Relaxed surfaces of CoSn (P6/mmm)

Miller indices refer to the conventional cell with roughly a = 5.3 Å, c = 4.2 Å. A slab's termination, or an adsorbate's site, needn't be the most stable one. Unless it was free, the lattice is the bulk crystal's, which may come from another functional.

A (0001) slab (12 Co and 12 Sn atoms, net moment 0.3 μB), relaxed in r2SCAN with the first 12 atoms held:
24
Lattice="5.1687 0 0 2.5843 4.6261 0 0 0 29.2984" pbc="T T F"
Sn 2.584 1.523 11.431
Sn 5.169 3.103 11.431
Sn 0 0 13.576
Co 2.584 0 13.576
Co 1.292 2.313 13.576
Co 3.877 2.313 13.576
Sn 2.584 1.523 15.722
Sn 5.169 3.103 15.722
Sn 0 0 17.867
Co 2.584 0 17.867
Co 1.292 2.313 17.867
Co 3.877 2.313 17.867
Sn 2.584 1.522 7.085
Sn 5.169 3.104 7.085
Sn 0 0 9.223
Co 2.584 0 9.309
Co 1.292 2.313 9.299
Co 3.877 2.313 9.299
Sn 2.584 1.526 20.025
Sn 5.169 3.1 20.025
Co 2.584 0 22.111
Co 1.292 2.313 22.155
Co 3.877 2.313 22.155
Sn 0 0 22.415

A (0001) slab (24 Co and 24 Sn atoms), relaxed in r2SCAN:
48
Lattice="5.299 0 0 0.2574 9.0246 0 0 0 31.4438" pbc="T T F"
Sn 2.722 1.36 7.126
Sn 5.356 3.152 7.126
Sn 2.766 4.527 9.069
Sn 0.27 9.01 9.069
Co 1.389 2.256 9.252
Co 4.039 2.256 9.259
Co 5.399 4.586 9.277
Co 4.167 6.768 9.337
Co 2.936 8.951 9.277
Co 1.518 6.768 9.366
Sn 2.71 1.514 11.39
Sn 5.367 2.999 11.39
Sn 0.188 6.022 11.456
Sn 2.847 7.515 11.456
Sn 0 0.003 13.565
Co 2.648 0.012 13.575
Co 1.389 2.256 13.562
Co 4.039 2.256 13.564
Co 0.13 4.5 13.575
Sn 2.778 4.51 13.565
Co 1.518 6.768 13.597
Co 4.167 6.768 13.595
Sn 2.707 1.511 15.714
Sn 5.37 3.001 15.714
Sn 0.186 6.024 15.73
Sn 2.849 7.513 15.73
Co 1.389 2.256 17.849
Co 4.039 2.256 17.848
Sn 2.778 4.515 17.88
Co 5.426 4.524 17.869
Co 1.518 6.768 17.88
Co 4.167 6.768 17.882
Sn 0.258 9.022 17.88
Co 2.908 9.013 17.869
Sn 2.709 1.51 19.988
Sn 5.368 3.003 19.988
Sn 0.189 6.026 20.055
Sn 2.846 7.511 20.055
Co 1.389 2.256 22.107
Co 4.039 2.256 22.079
Co 2.621 0.073 22.167
Co 0.157 4.439 22.167
Co 1.518 6.768 22.186
Co 4.167 6.768 22.193
Sn 5.287 0.014 22.375
Sn 2.791 4.498 22.375
Sn 0.2 5.872 24.32
Sn 2.835 7.665 24.32

A (10-10) slab (18 Co and 18 Sn atoms), relaxed in r2SCAN:
36
Lattice="5.1687 0 0 0 8.5819 0 0 0 28.1582" pbc="T T F"
Sn 0 4.291 7.124
Co 2.584 4.291 7.289
Sn 2.584 2.02 8.306
Sn 2.584 6.562 8.306
Co 1.314 4.291 9.483
Co 3.854 4.291 9.483
Co 1.415 0 9.559
Co 3.754 0 9.559
Sn 0 2.084 10.1
Sn 0 6.498 10.1
Co 0 4.291 11.713
Sn 2.584 4.291 11.731
Co 0 0 11.827
Sn 2.584 0 11.845
Sn 0 2.147 13.249
Sn 0 6.434 13.249
Co 1.308 4.291 14.028
Co 3.861 4.291 14.028
Co 1.277 0 14.131
Co 3.892 0 14.131
Sn 2.584 2.143 14.909
Sn 2.584 6.438 14.909
Sn 0 4.291 16.314
Co 2.584 4.291 16.331
Sn 0 0 16.427
Co 2.584 0 16.446
Sn 2.584 2.207 18.058
Sn 2.584 6.375 18.058
Co 1.169 4.291 18.599
Co 3.999 4.291 18.599
Co 1.27 0 18.675
Co 3.899 0 18.675
Sn 0 2.271 19.853
Sn 0 6.311 19.853
Co 0 0 20.869
Sn 2.584 0 21.034

A (20-21) slab (18 Co and 18 Sn atoms), relaxed in r2SCAN:
36
Lattice="5.1687 0 0 2.5843 9.7493 0 0 0 25.1057" pbc="T T F"
Sn 2.584 6.485 7.031
Sn 2.584 1.258 7.444
Sn 5.169 3.75 7.417
Co 2.584 3.859 7.473
Co 3.922 8.687 7.616
Co 6.416 8.687 7.616
Sn 5.169 0.531 9.131
Co 1.332 2.72 9.499
Co 3.837 2.72 9.499
Sn 5.169 7.464 9.501
Co 2.584 7.56 9.542
Sn 2.584 4.998 9.794
Sn 5.169 4.197 11.205
Sn 2.584 1.582 11.482
Co 5.169 1.594 11.506
Co 3.866 6.444 11.576
Co 6.471 6.444 11.576
Sn 2.584 8.735 11.841
Sn 5.169 7.955 13.265
Co 1.303 0.497 13.531
Co 3.866 0.497 13.531
Co 5.169 5.347 13.6
Sn 2.584 5.359 13.624
Sn 5.169 2.744 13.901
Sn 2.584 1.943 15.312
Co 1.332 4.221 15.608
Co 3.837 4.221 15.608
Co 5.169 9.13 15.565
Sn 2.584 9.226 15.605
Sn 5.169 6.41 15.975
Co 3.831 8.003 17.49
Co 6.506 8.003 17.49
Co 2.584 3.082 17.634
Sn 5.169 3.191 17.689
Sn 2.584 5.683 17.663
Sn 2.584 0.456 18.075

A (10-13) slab (48 Co and 48 Sn atoms, net moment 2.4 μB), relaxed in r2SCAN:
96
Lattice="5.1687 0 0 0 29.0528 0 0 0 25.212" pbc="T T F"
Co 1.271 3.086 7.317
Co 3.897 3.086 7.317
Sn 0 0.797 7.377
Sn 2.584 9.437 7.486
Sn 2.584 15.419 7.493
Sn 0 23.926 7.556
Co 2.584 1.035 7.84
Co 0 15.564 7.821
Sn 0 7.847 8.028
Sn 2.584 22.325 8.05
Co 1.305 13.494 8.616
Co 3.864 13.494 8.616
Co 1.301 28.004 8.637
Co 3.867 28.004 8.637
Sn 0 4.91 8.76
Sn 2.584 19.477 8.884
Sn 0 11.291 8.985
Sn 2.584 25.796 9.033
Co 2.584 11.355 9.21
Sn 0 17.881 9.181
Co 0 25.865 9.267
Sn 2.584 3.378 9.472
Co 1.313 9.162 9.897
Co 3.856 9.162 9.897
Co 1.282 23.666 9.939
Co 3.886 23.666 9.939
Sn 2.584 0.436 10.346
Sn 0 14.978 10.325
Co 0 6.93 10.538
Sn 2.584 6.953 10.476
Sn 0 21.469 10.512
Co 2.584 21.502 10.63
Sn 2.584 13.427 10.839
Sn 0 27.933 10.873
Co 1.262 4.771 11.191
Co 3.907 4.771 11.191
Co 1.275 19.257 11.175
Co 3.894 19.257 11.175
Sn 2.584 10.536 11.727
Sn 2.584 17.045 11.808
Co 0 17.075 11.816
Sn 0 25.062 11.757
Sn 0 2.537 11.877
Co 2.584 2.538 11.897
Sn 0 9.038 12.147
Sn 2.584 23.591 12.201
Co 1.291 0.318 12.614
Co 3.878 0.318 12.614
Co 1.283 14.857 12.583
Co 3.886 14.857 12.583
Sn 2.584 20.619 13.036
Sn 0 6.146 13.058
Sn 0 12.643 13.315
Co 2.584 12.626 13.285
Co 0 27.148 13.389
Sn 2.584 27.168 13.411
Sn 2.584 4.65 13.476
Sn 0 19.131 13.487
Co 1.258 10.414 14.014
Co 3.911 10.414 14.014
Co 1.276 24.957 14.064
Co 3.893 24.957 14.064
Sn 0 16.263 14.344
Sn 2.584 1.757 14.361
Co 2.584 22.712 14.618
Sn 2.584 8.238 14.73
Co 0 8.256 14.668
Sn 0 22.74 14.73
Sn 2.584 14.734 14.818
Sn 0 0.195 14.874
Co 1.311 6.028 15.309
Co 3.857 6.028 15.309
Co 1.278 20.541 15.284
Co 3.891 20.541 15.284
Sn 2.584 11.833 15.716
Co 2.584 3.825 15.987
Co 0 18.302 15.963
Sn 0 26.346 16.031
Sn 0 3.894 16.219
Sn 2.584 18.43 16.192
Sn 0 10.305 16.446
Sn 2.584 24.74 16.358
Co 1.301 1.684 16.578
Co 3.867 1.684 16.578
Co 1.322 16.206 16.643
Co 3.847 16.206 16.643
Sn 0 7.353 17.181
Sn 2.584 21.855 17.18
Co 2.584 14.138 17.314
Co 0 28.664 17.375
Sn 2.584 5.754 17.71
Sn 0 20.237 17.675
Sn 2.584 28.814 17.707
Co 1.254 12.191 17.849
Co 3.915 12.191 17.849
Sn 0 14.419 17.933
